Relaxed structures from a DFT study of GeCl4 adsorbed on bare α-Al2O3(0001)

They can include metastable forms and reference structures, such as a clean host or a free molecule. Learned potentials proposed many of the starting structures, and made any amorphous part.

A slab (Al56Cl4GeO84), relaxed in r2SCAN+rVV10 with the first 35 atoms held:
145
Lattice="12.5758 0 0 -6.2879 10.891 0 0 0 28" pbc="T T F"
Al 0.001 0 5
Al 8.085 1.556 5
Al 3.594 3.112 5
Al -0.897 4.668 5
Al 7.187 6.224 5
Al 2.696 7.78 5
Al -1.796 9.335 5
O 11.002 0.59 5.137
O 1.299 1.069 5.137
O 3.871 1.453 5.137
O 6.511 2.146 5.137
O 9.383 2.625 5.137
O -0.621 3.009 5.137
O 2.019 3.702 5.137
O 4.892 4.181 5.137
O 7.464 4.565 5.137
O -2.472 5.258 5.137
O 0.401 5.737 5.137
O 2.972 6.121 5.137
O 5.612 6.814 5.137
O -4.091 7.293 5.137
O -1.519 7.677 5.137
O 1.121 8.369 5.137
O 3.994 8.848 5.137
O 6.565 9.233 5.137
O -3.37 9.925 5.137
O -0.498 10.404 5.137
O 2.074 10.789 5.137
Al 5.391 1.038 6.002
Al 0.899 2.594 6.002
Al 8.984 4.149 6.002
Al 4.492 5.705 6.002
Al 0.001 7.261 6.002
Al -4.49 8.817 6.002
Al 3.594 10.373 6.002
Al 2.693 0.52 6.279
Al 10.781 2.073 6.285
Al 6.29 3.633 6.281
Al 1.797 5.186 6.287
Al -2.694 6.739 6.283
Al 5.393 8.299 6.286
Al 0.901 9.854 6.281
O 4.267 0.066 7.268
O 6.787 0.563 7.274
O 9.592 0.93 7.281
O -0.207 1.619 7.271
O 2.303 2.121 7.279
O 5.098 2.496 7.28
O 7.868 3.172 7.278
O 10.387 3.669 7.279
O 0.615 4.046 7.278
O 3.38 4.737 7.285
O 5.894 5.228 7.284
O 8.697 5.597 7.281
O -1.11 6.285 7.279
O 1.403 6.794 7.296
O 4.211 7.163 7.292
O 6.974 7.835 7.282
O -3.094 8.336 7.274
O -0.281 8.714 7.29
O 2.485 9.394 7.285
O 4.992 9.884 7.289
O -4.778 10.266 7.277
Al 0.003 0.001 8.166
Al 8.082 1.556 8.165
Al 3.586 3.122 8.18
Al -0.892 4.665 8.174
Al 7.191 6.218 8.18
Al 2.706 7.785 8.172
Al -1.815 9.332 8.156
Al 5.369 1.065 8.562
Al 0.905 2.59 8.585
Al 8.989 4.138 8.584
Al 4.502 5.704 8.592
Al -0.001 7.255 8.603
Al -4.496 8.808 8.587
Al 3.611 10.375 8.621
O 11.211 0.487 9.438
O -0.729 10.323 9.416
O 8.353 0.072 9.46
O 1.13 0.972 9.472
O 3.877 1.664 9.474
O 6.684 2.012 9.474
O 9.199 2.507 9.464
O -0.601 3.21 9.476
O 2.197 3.594 9.48
O 4.714 4.082 9.485
O 7.48 4.757 9.48
O -2.292 5.134 9.468
O 0.227 5.636 9.467
O 2.985 6.335 9.477
O 5.79 6.699 9.49
O 8.307 7.188 9.481
O -1.517 7.889 9.458
O 1.339 8.303 9.51
O 6.579 9.428 9.469
O -3.2 9.802 9.477
O 3.777 8.767 9.551
Al 0.788 9.896 10.284
Al 2.704 0.513 10.473
Al 10.788 2.043 10.458
Al 6.306 3.605 10.475
Al 1.794 5.193 10.478
Al -2.681 6.725 10.472
Al 5.398 8.313 10.507
Al -1.797 9.307 10.747
Al -6.277 10.879 10.732
Al 8.128 1.502 10.754
Al 3.6 3.106 10.763
Al -0.892 4.659 10.752
Al 7.197 6.213 10.762
Al 2.734 7.752 10.757
O -0.202 8.905 11.523
O 6.987 0.372 11.57
O 9.636 1.065 11.56
O -0.391 1.505 11.62
O 2.478 1.999 11.625
O 5.127 2.67 11.624
O 7.702 3.03 11.621
O -2.012 3.537 11.609
O 0.63 4.251 11.627
O 3.201 4.638 11.626
O 6.087 5.091 11.632
O 8.719 5.781 11.619
O -1.285 6.19 11.592
O 1.575 6.714 11.603
O 4.231 7.341 11.636
O 6.804 7.736 11.634
O -2.899 8.214 11.637
O 5.182 9.785 11.588
O -4.75 10.466 11.61
O -2.163 10.844 11.608
Al 5.427 1.015 11.78
Al 0.9 2.586 11.777
Al 8.988 4.119 11.773
Al 4.516 5.683 11.792
Al -4.478 8.81 11.786
Al -0.015 7.251 11.965
O 2.52 9.276 12.353
Al 3.889 10.559 12.392
Ge 1.948 8.935 13.974
Cl 0.194 7.5 14.22
Cl 10.546 0.015 14.472
Cl 0.973 10.561 14.921
Cl 3.294 7.755 15.107

A slab (Al56Cl4GeO84), relaxed in r2SCAN+rVV10 with the first 35 atoms held:
145
Lattice="12.5758 0 0 -6.2879 10.891 0 0 0 28" pbc="T T F"
Al 0.001 0 5
Al 8.085 1.556 5
Al 3.594 3.112 5
Al -0.897 4.668 5
Al 7.187 6.224 5
Al 2.696 7.78 5
Al -1.796 9.335 5
O 11.002 0.59 5.137
O 1.299 1.069 5.137
O 3.871 1.453 5.137
O 6.511 2.146 5.137
O 9.383 2.625 5.137
O -0.621 3.009 5.137
O 2.019 3.702 5.137
O 4.892 4.181 5.137
O 7.464 4.565 5.137
O -2.472 5.258 5.137
O 0.401 5.737 5.137
O 2.972 6.121 5.137
O 5.612 6.814 5.137
O -4.091 7.293 5.137
O -1.519 7.677 5.137
O 1.121 8.369 5.137
O 3.994 8.848 5.137
O 6.565 9.233 5.137
O -3.37 9.925 5.137
O -0.498 10.404 5.137
O 2.074 10.789 5.137
Al 5.391 1.038 6.002
Al 0.899 2.594 6.002
Al 8.984 4.149 6.002
Al 4.492 5.705 6.002
Al 0.001 7.261 6.002
Al -4.49 8.817 6.002
Al 3.594 10.373 6.002
Al 2.695 0.521 6.281
Al 10.781 2.076 6.285
Al 6.29 3.631 6.287
Al 1.796 5.188 6.286
Al -2.694 6.74 6.279
Al 5.388 8.298 6.281
Al 0.902 9.855 6.283
O 4.273 0.068 7.29
O 6.791 0.564 7.279
O 9.597 0.937 7.279
O -0.21 1.619 7.281
O 2.301 2.123 7.285
O 5.094 2.486 7.295
O 7.868 3.177 7.278
O 10.381 3.678 7.271
O 0.623 4.049 7.288
O 3.37 4.733 7.291
O 5.887 5.226 7.285
O 8.691 5.601 7.279
O -1.11 6.287 7.277
O 1.407 6.789 7.282
O 4.205 7.158 7.285
O 6.969 7.834 7.28
O -3.087 8.33 7.268
O -0.28 8.71 7.274
O 2.484 9.401 7.281
O 4.998 9.895 7.278
O -4.777 10.264 7.274
Al 8.086 1.562 8.174
Al 3.584 3.119 8.171
Al -0.899 4.669 8.166
Al 7.183 6.212 8.18
Al 2.698 7.786 8.18
Al -1.783 9.32 8.156
Al -6.285 10.889 8.165
Al 5.397 1.039 8.603
Al 0.889 2.607 8.621
Al 8.984 4.156 8.586
Al 4.488 5.715 8.592
Al 0.011 7.26 8.587
Al -4.504 8.785 8.562
Al 3.601 10.383 8.584
O -0.635 3.242 9.438
O -3.184 9.766 9.416
O 8.379 0.116 9.469
O 11.196 0.49 9.464
O 1.153 0.975 9.46
O 3.819 1.676 9.509
O 6.686 2.046 9.467
O 9.2 2.542 9.476
O 4.701 4.086 9.476
O 7.469 4.774 9.48
O -2.303 5.16 9.472
O 0.225 5.65 9.47
O 2.983 6.332 9.491
O 5.787 6.709 9.485
O 8.3 7.193 9.474
O -1.497 7.886 9.476
O 1.301 8.268 9.482
O 3.82 8.766 9.48
O 6.594 9.45 9.474
O -0.682 10.3 9.458
O 2.199 3.555 9.551
Al 2.716 0.402 10.284
Al 10.804 2.097 10.459
Al 6.285 3.625 10.478
Al 1.781 5.185 10.508
Al -2.693 6.753 10.474
Al 5.404 8.326 10.476
Al 0.908 9.874 10.473
Al -0.891 4.683 10.733
Al -1.771 9.349 10.747
Al 0.027 0.064 10.754
Al 8.089 1.565 10.752
Al 3.601 3.16 10.755
Al 7.189 6.232 10.763
Al 2.701 7.794 10.762
O 4.068 0.04 11.521
O 6.96 0.46 11.593
O 9.622 1.157 11.609
O -0.348 1.589 11.56
O 5.078 2.675 11.602
O 7.683 3.087 11.628
O -2.004 3.576 11.621
O 0.614 4.262 11.589
O 3.206 4.66 11.636
O 6.062 5.121 11.626
O 8.709 5.814 11.625
O -1.297 6.212 11.61
O 1.578 6.692 11.635
O 4.227 7.394 11.633
O 6.804 7.773 11.624
O -2.918 8.264 11.609
O -0.273 8.941 11.638
O 2.314 9.328 11.62
O 5.204 9.823 11.621
O -4.712 10.532 11.57
Al 8.99 4.154 11.778
Al 4.499 5.736 11.793
Al 0.001 7.276 11.786
Al -4.489 8.86 11.781
Al 3.618 10.392 11.775
Al 5.406 1.03 11.968
O 2.382 2.21 12.362
Al 0.589 2.755 12.394
Ge 2.958 1.883 13.983
Cl 5.08 1.081 14.221
Cl 0.104 2.897 14.473
Cl 2.04 0.223 14.93
Cl 3.309 3.634 15.123

A slab (Al56Cl4GeO84), relaxed in r2SCAN+rVV10 with the first 35 atoms held:
145
Lattice="12.5758 0 0 -6.2879 10.891 0 0 0 28" pbc="T T F"
Al 0.001 0 5
Al 8.085 1.556 5
Al 3.594 3.112 5
Al -0.897 4.668 5
Al 7.187 6.224 5
Al 2.696 7.78 5
Al -1.796 9.335 5
O 11.002 0.59 5.137
O 1.299 1.069 5.137
O 3.871 1.453 5.137
O 6.511 2.146 5.137
O 9.383 2.625 5.137
O -0.621 3.009 5.137
O 2.019 3.702 5.137
O 4.892 4.181 5.137
O 7.464 4.565 5.137
O -2.472 5.258 5.137
O 0.401 5.737 5.137
O 2.972 6.121 5.137
O 5.612 6.814 5.137
O -4.091 7.293 5.137
O -1.519 7.677 5.137
O 1.121 8.369 5.137
O 3.994 8.848 5.137
O 6.565 9.233 5.137
O -3.37 9.925 5.137
O -0.498 10.404 5.137
O 2.074 10.789 5.137
Al 5.391 1.038 6.002
Al 0.899 2.594 6.002
Al 8.984 4.149 6.002
Al 4.492 5.705 6.002
Al 0.001 7.261 6.002
Al -4.49 8.817 6.002
Al 3.594 10.373 6.002
Al 2.695 0.52 6.284
Al 10.78 2.075 6.283
Al 6.289 3.631 6.284
Al 1.797 5.187 6.284
Al -2.694 6.742 6.284
Al 5.39 8.298 6.284
Al 0.9 9.854 6.284
O 4.276 0.062 7.286
O 6.789 0.561 7.28
O 9.594 0.932 7.278
O -0.213 1.619 7.278
O 2.302 2.116 7.282
O 5.1 2.49 7.284
O 7.868 3.174 7.28
O 10.383 3.674 7.277
O 0.613 4.048 7.28
O 3.379 4.731 7.28
O 5.892 5.229 7.28
O 8.696 5.603 7.282
O -1.111 6.288 7.28
O 1.404 6.787 7.284
O 4.205 7.156 7.28
O 6.973 7.839 7.284
O -3.088 8.339 7.285
O -0.287 8.715 7.285
O 2.479 9.397 7.282
O 4.996 9.894 7.28
O -4.777 10.266 7.28
Al 0.002 0.002 8.169
Al 8.086 1.555 8.169
Al 3.591 3.116 8.179
Al -0.899 4.668 8.169
Al 7.186 6.219 8.178
Al 2.7 7.781 8.178
Al -1.796 9.335 8.181
Al 5.387 1.039 8.581
Al 0.901 2.594 8.591
Al 8.982 4.151 8.59
Al 4.492 5.705 8.58
Al 0.004 7.263 8.581
Al -4.49 8.813 8.581
Al 3.593 10.371 8.59
O 8.369 0.108 9.473
O 11.18 0.48 9.464
O 1.114 0.97 9.473
O 3.88 1.658 9.489
O 6.678 2.033 9.478
O 9.199 2.526 9.465
O -0.614 3.219 9.464
O 2.2 3.591 9.47
O 4.707 4.092 9.483
O 7.469 4.777 9.47
O -2.294 5.147 9.473
O 0.219 5.649 9.478
O 2.988 6.326 9.483
O 5.782 6.697 9.483
O 8.303 7.198 9.489
O -1.502 7.882 9.486
O 1.294 8.259 9.488
O 3.807 8.747 9.47
O 6.58 9.434 9.477
O -3.202 9.808 9.486
O -0.684 10.317 9.487
Al 10.78 2.075 10.449
Al 2.684 0.523 10.482
Al 6.29 3.633 10.472
Al 1.799 5.184 10.472
Al -2.692 6.731 10.482
Al 5.387 8.298 10.471
Al 0.908 9.861 10.482
Al 12.572 0.002 10.743
Al 8.088 1.56 10.744
Al -0.896 4.663 10.743
Al 3.581 3.111 10.764
Al 7.194 6.214 10.763
Al 2.701 7.791 10.763
Al -1.796 9.336 10.764
O 6.971 0.456 11.627
O 9.606 1.153 11.617
O -0.41 1.519 11.617
O 2.451 2.01 11.633
O 5.109 2.699 11.624
O 7.689 3.087 11.603
O -2.007 3.553 11.616
O 0.626 4.246 11.602
O 3.19 4.636 11.629
O 6.069 5.112 11.629
O 8.712 5.786 11.633
O -1.294 6.183 11.626
O 1.58 6.674 11.623
O 4.217 7.368 11.629
O 6.787 7.742 11.624
O -2.913 8.22 11.627
O -0.272 8.925 11.627
O 2.312 9.32 11.633
O 5.161 9.783 11.602
O -4.777 10.477 11.627
O -2.203 10.861 11.627
Al 5.389 1.038 11.723
Al 4.492 5.705 11.723
Al 0.002 7.262 11.724
Al -4.491 8.816 11.723
Al 0.877 2.593 11.863
Al 8.995 4.132 11.857
Al 3.604 10.392 11.858
Cl 10.657 0.012 14.445
Cl 0.058 2.982 14.449
Cl 9.071 3.207 14.444
Ge 10.786 2.067 14.999
Cl 10.787 2.068 17.115

A slab (Al56Cl4GeO84), relaxed in r2SCAN+rVV10 with the first 35 atoms held:
145
Lattice="12.5758 0 0 -6.2879 10.891 0 0 0 28" pbc="T T F"
Al 0.001 0 5
Al 8.085 1.556 5
Al 3.594 3.112 5
Al -0.897 4.668 5
Al 7.187 6.224 5
Al 2.696 7.78 5
Al -1.796 9.335 5
O 11.002 0.59 5.137
O 1.299 1.069 5.137
O 3.871 1.453 5.137
O 6.511 2.146 5.137
O 9.383 2.625 5.137
O -0.621 3.009 5.137
O 2.019 3.702 5.137
O 4.892 4.181 5.137
O 7.464 4.565 5.137
O -2.472 5.258 5.137
O 0.401 5.737 5.137
O 2.972 6.121 5.137
O 5.612 6.814 5.137
O -4.091 7.293 5.137
O -1.519 7.677 5.137
O 1.121 8.369 5.137
O 3.994 8.848 5.137
O 6.565 9.233 5.137
O -3.37 9.925 5.137
O -0.498 10.404 5.137
O 2.074 10.789 5.137
Al 5.391 1.038 6.002
Al 0.899 2.594 6.002
Al 8.984 4.149 6.002
Al 4.492 5.705 6.002
Al 0.001 7.261 6.002
Al -4.49 8.817 6.002
Al 3.594 10.373 6.002
Al 2.696 0.519 6.284
Al 10.781 2.075 6.284
Al 6.289 3.632 6.284
Al 1.797 5.187 6.283
Al -2.694 6.742 6.284
Al 5.391 8.298 6.284
Al 0.899 9.853 6.284
O 4.279 0.06 7.284
O 6.793 0.56 7.285
O 9.594 0.935 7.285
O -0.216 1.617 7.282
O 2.302 2.115 7.28
O 5.104 2.487 7.28
O 7.869 3.173 7.285
O 10.382 3.673 7.28
O 0.611 4.044 7.278
O 3.38 4.73 7.278
O 5.895 5.228 7.282
O 8.693 5.601 7.284
O -1.115 6.286 7.28
O 1.401 6.785 7.278
O 4.206 7.159 7.28
O 6.973 7.843 7.28
O -3.09 8.34 7.28
O -0.287 8.714 7.282
O 2.482 9.4 7.28
O 4.997 9.899 7.284
O -4.777 10.268 7.28
Al 0.006 0.001 8.179
Al 8.085 1.556 8.181
Al 3.595 3.113 8.169
Al -0.897 4.667 8.169
Al 7.184 6.227 8.179
Al 2.694 7.78 8.169
Al -1.797 9.331 8.179
Al 5.391 1.034 8.581
Al 0.898 2.592 8.59
Al 8.98 4.151 8.581
Al 4.494 5.705 8.591
Al 0 7.263 8.59
Al -4.491 8.817 8.58
Al 3.597 10.375 8.581
O 8.379 0.103 9.486
O 11.175 0.48 9.489
O 1.113 0.968 9.47
O 3.885 1.655 9.478
O 6.68 2.028 9.486
O 9.197 2.538 9.486
O -0.614 3.22 9.473
O 2.197 3.591 9.464
O 4.707 4.082 9.473
O 7.473 4.77 9.489
O -2.305 5.144 9.478
O 0.216 5.638 9.465
O 2.979 6.33 9.464
O 5.793 6.703 9.47
O 8.3 7.204 9.483
O -1.514 7.889 9.47
O 1.3 8.259 9.473
O 3.812 8.76 9.478
O 6.581 9.438 9.483
O -3.201 9.809 9.483
O -0.68 10.31 9.489
Al 1.798 5.186 10.449
Al 2.693 0.519 10.472
Al 10.79 2.082 10.482
Al 6.278 3.635 10.482
Al -2.693 6.745 10.472
Al 5.392 8.296 10.472
Al 0.901 9.842 10.482
Al 3.589 3.113 10.744
Al -0.894 4.671 10.744
Al 2.697 7.775 10.744
Al 0.006 0.012 10.764
Al 8.085 1.556 10.764
Al 7.174 6.222 10.764
Al -1.788 9.325 10.764
O 6.968 0.441 11.627
O 9.61 1.146 11.627
O -0.382 1.541 11.633
O 2.467 2.004 11.602
O 5.104 2.698 11.627
O 7.678 3.082 11.627
O -2.011 3.567 11.627
O 0.623 4.264 11.617
O 3.183 4.63 11.617
O 6.044 5.122 11.633
O 8.702 5.811 11.624
O -1.293 6.198 11.603
O 1.586 6.665 11.617
O 4.219 7.357 11.603
O 6.783 7.747 11.629
O -2.913 8.224 11.629
O -0.27 8.897 11.633
O 2.3 9.295 11.627
O 5.173 9.786 11.624
O -4.766 10.479 11.629
O -2.195 10.854 11.624
Al 5.391 1.036 11.723
Al 8.982 4.15 11.723
Al -4.491 8.817 11.722
Al 3.595 10.373 11.723
Al 0.909 2.612 11.86
Al 4.471 5.704 11.861
Al 0.013 7.243 11.858
Cl 1.671 3.126 14.447
Cl 3.647 6.097 14.448
Cl 0.086 6.322 14.45
Ge 1.802 5.181 15.001
Cl 1.806 5.181 17.117

A slab (Al56Cl4GeO84), relaxed in r2SCAN+rVV10 with the first 35 atoms held:
145
Lattice="12.5758 0 0 -6.2879 10.891 0 0 0 28" pbc="T T F"
Al 0.001 0 5
Al 8.085 1.556 5
Al 3.594 3.112 5
Al -0.897 4.668 5
Al 7.187 6.224 5
Al 2.696 7.78 5
Al -1.796 9.335 5
O 11.002 0.59 5.137
O 1.299 1.069 5.137
O 3.871 1.453 5.137
O 6.511 2.146 5.137
O 9.383 2.625 5.137
O -0.621 3.009 5.137
O 2.019 3.702 5.137
O 4.892 4.181 5.137
O 7.464 4.565 5.137
O -2.472 5.258 5.137
O 0.401 5.737 5.137
O 2.972 6.121 5.137
O 5.612 6.814 5.137
O -4.091 7.293 5.137
O -1.519 7.677 5.137
O 1.121 8.369 5.137
O 3.994 8.848 5.137
O 6.565 9.233 5.137
O -3.37 9.925 5.137
O -0.498 10.404 5.137
O 2.074 10.789 5.137
Al 5.391 1.038 6.002
Al 0.899 2.594 6.002
Al 8.984 4.149 6.002
Al 4.492 5.705 6.002
Al 0.001 7.261 6.002
Al -4.49 8.817 6.002
Al 3.594 10.373 6.002
Al 2.696 0.519 6.284
Al 10.781 2.075 6.284
Al 6.289 3.632 6.284
Al 1.797 5.187 6.283
Al -2.694 6.742 6.284
Al 5.391 8.298 6.284
Al 0.899 9.853 6.284
O 4.279 0.06 7.284
O 6.793 0.56 7.285
O 9.594 0.935 7.285
O -0.216 1.617 7.282
O 2.302 2.115 7.28
O 5.104 2.487 7.28
O 7.869 3.173 7.285
O 10.382 3.673 7.28
O 0.611 4.044 7.278
O 3.381 4.73 7.277
O 5.895 5.228 7.282
O 8.693 5.601 7.284
O -1.115 6.286 7.28
O 1.401 6.785 7.278
O 4.206 7.159 7.28
O 6.973 7.843 7.28
O -3.09 8.34 7.28
O -0.287 8.714 7.282
O 2.482 9.4 7.28
O 4.997 9.899 7.284
O -4.777 10.268 7.28
Al 0.006 0.001 8.179
Al 8.085 1.556 8.181
Al 3.595 3.113 8.169
Al -0.897 4.667 8.17
Al 7.184 6.227 8.179
Al 2.694 7.78 8.169
Al -1.797 9.331 8.179
Al 5.391 1.034 8.581
Al 0.898 2.592 8.591
Al 8.98 4.151 8.581
Al 4.494 5.705 8.591
Al 0 7.263 8.59
Al -4.49 8.817 8.58
Al 3.597 10.375 8.581
O 8.379 0.103 9.486
O 11.175 0.48 9.489
O 1.113 0.968 9.47
O 3.885 1.655 9.477
O 6.68 2.028 9.486
O 9.197 2.537 9.487
O -0.614 3.22 9.473
O 2.197 3.592 9.464
O 4.707 4.082 9.473
O 7.473 4.77 9.489
O -2.305 5.144 9.478
O 0.216 5.638 9.465
O 2.979 6.33 9.465
O 5.793 6.703 9.47
O 8.3 7.204 9.483
O -1.513 7.889 9.471
O 1.3 8.258 9.473
O 3.812 8.76 9.478
O 6.581 9.438 9.483
O -3.2 9.809 9.483
O -0.679 10.31 9.489
Al 1.798 5.186 10.449
Al 2.693 0.519 10.472
Al 10.79 2.082 10.482
Al 6.278 3.635 10.482
Al -2.693 6.745 10.472
Al 5.392 8.296 10.472
Al 0.901 9.843 10.482
Al 3.589 3.113 10.743
Al -0.894 4.671 10.744
Al 2.698 7.775 10.744
Al 0.006 0.012 10.764
Al 8.086 1.556 10.764
Al 7.175 6.222 10.764
Al -1.789 9.325 10.764
O 6.968 0.441 11.627
O 9.61 1.146 11.627
O -0.382 1.541 11.633
O 2.467 2.004 11.602
O 5.104 2.697 11.627
O 7.678 3.082 11.627
O -2.011 3.567 11.627
O 0.623 4.263 11.617
O 3.183 4.63 11.617
O 6.045 5.122 11.633
O 8.702 5.811 11.624
O -1.293 6.198 11.604
O 1.586 6.665 11.617
O 4.219 7.357 11.603
O 6.783 7.747 11.629
O -2.913 8.224 11.629
O -0.27 8.898 11.633
O 2.3 9.295 11.627
O 5.174 9.786 11.624
O -4.765 10.479 11.629
O -2.195 10.854 11.624
Al 5.391 1.036 11.723
Al 8.982 4.15 11.723
Al -4.49 8.817 11.723
Al 3.595 10.373 11.724
Al 0.91 2.612 11.863
Al 4.471 5.704 11.86
Al 0.013 7.243 11.856
Cl 1.681 3.118 14.442
Cl 3.65 6.092 14.449
Cl 0.087 6.306 14.451
Ge 1.806 5.173 15.001
Cl 1.81 5.166 17.118

A slab (Al56Cl4GeO84), relaxed in r2SCAN+rVV10 with the first 35 atoms held:
145
Lattice="12.5758 0 0 -6.2879 10.891 0 0 0 28" pbc="T T F"
Al 0.001 0 5
Al 8.085 1.556 5
Al 3.594 3.112 5
Al -0.897 4.668 5
Al 7.187 6.224 5
Al 2.696 7.78 5
Al -1.796 9.335 5
O 11.002 0.59 5.137
O 1.299 1.069 5.137
O 3.871 1.453 5.137
O 6.511 2.146 5.137
O 9.383 2.625 5.137
O -0.621 3.009 5.137
O 2.019 3.702 5.137
O 4.892 4.181 5.137
O 7.464 4.565 5.137
O -2.472 5.258 5.137
O 0.401 5.737 5.137
O 2.972 6.121 5.137
O 5.612 6.814 5.137
O -4.091 7.293 5.137
O -1.519 7.677 5.137
O 1.121 8.369 5.137
O 3.994 8.848 5.137
O 6.565 9.233 5.137
O -3.37 9.925 5.137
O -0.498 10.404 5.137
O 2.074 10.789 5.137
Al 5.391 1.038 6.002
Al 0.899 2.594 6.002
Al 8.984 4.149 6.002
Al 4.492 5.705 6.002
Al 0.001 7.261 6.002
Al -4.49 8.817 6.002
Al 3.594 10.373 6.002
Al 2.695 0.521 6.281
Al 10.781 2.076 6.285
Al 6.29 3.631 6.287
Al 1.796 5.188 6.286
Al -2.694 6.74 6.279
Al 5.389 8.298 6.281
Al 0.902 9.856 6.283
O 4.273 0.068 7.29
O 6.791 0.564 7.279
O 9.597 0.937 7.279
O -0.21 1.619 7.281
O 2.301 2.123 7.285
O 5.094 2.486 7.296
O 7.868 3.177 7.278
O 10.381 3.678 7.271
O 0.623 4.049 7.288
O 3.371 4.733 7.292
O 5.887 5.226 7.285
O 8.691 5.601 7.279
O -1.11 6.287 7.277
O 1.407 6.789 7.282
O 4.205 7.158 7.284
O 6.969 7.835 7.28
O -3.087 8.33 7.268
O -0.28 8.711 7.274
O 2.484 9.401 7.281
O 4.998 9.895 7.278
O -4.777 10.264 7.274
Al 8.086 1.562 8.174
Al 3.585 3.119 8.171
Al -0.899 4.669 8.166
Al 7.183 6.212 8.18
Al 2.698 7.786 8.18
Al -1.783 9.32 8.156
Al -6.285 10.889 8.165
Al 5.397 1.04 8.603
Al 0.889 2.607 8.621
Al 8.984 4.156 8.586
Al 4.488 5.715 8.592
Al 0.012 7.26 8.588
Al -4.504 8.785 8.562
Al 3.601 10.384 8.584
O -0.635 3.242 9.438
O -3.184 9.766 9.416
O 8.379 0.116 9.468
O 11.196 0.49 9.464
O 1.153 0.975 9.46
O 3.819 1.675 9.509
O 6.686 2.046 9.466
O 9.2 2.542 9.476
O 4.701 4.086 9.476
O 7.469 4.774 9.48
O -2.303 5.16 9.472
O 0.225 5.651 9.47
O 2.983 6.332 9.491
O 5.787 6.709 9.485
O 8.3 7.193 9.474
O -1.497 7.886 9.477
O 1.301 8.268 9.482
O 3.82 8.767 9.48
O 6.595 9.45 9.474
O -0.682 10.3 9.458
O 2.199 3.555 9.551
Al 2.716 0.402 10.284
Al 10.804 2.097 10.459
Al 6.285 3.625 10.478
Al 1.781 5.186 10.508
Al -2.693 6.753 10.474
Al 5.404 8.326 10.475
Al 0.908 9.874 10.472
Al -0.891 4.683 10.733
Al -1.771 9.349 10.747
Al 0.027 0.064 10.754
Al 8.09 1.565 10.752
Al 3.6 3.16 10.756
Al 7.189 6.233 10.763
Al 2.701 7.794 10.762
O 4.068 0.04 11.523
O 6.96 0.46 11.593
O 9.622 1.157 11.609
O -0.348 1.59 11.56
O 5.078 2.675 11.602
O 7.683 3.087 11.627
O -2.005 3.576 11.621
O 0.614 4.262 11.589
O 3.206 4.661 11.636
O 6.062 5.121 11.625
O 8.709 5.814 11.625
O -1.297 6.212 11.61
O 1.578 6.692 11.635
O 4.227 7.394 11.632
O 6.804 7.773 11.624
O -2.918 8.264 11.608
O -0.273 8.941 11.638
O 2.314 9.328 11.619
O 5.204 9.823 11.621
O -4.712 10.533 11.57
Al 8.99 4.154 11.778
Al 4.499 5.737 11.792
Al 0.001 7.276 11.786
Al -4.489 8.86 11.782
Al 3.618 10.392 11.774
Al 5.407 1.03 11.967
O 2.385 2.212 12.358
Al 0.591 2.755 12.394
Ge 2.965 1.889 13.978
Cl 5.087 1.089 14.222
Cl 0.107 2.9 14.473
Cl 2.049 0.23 14.93
Cl 3.312 3.642 15.115
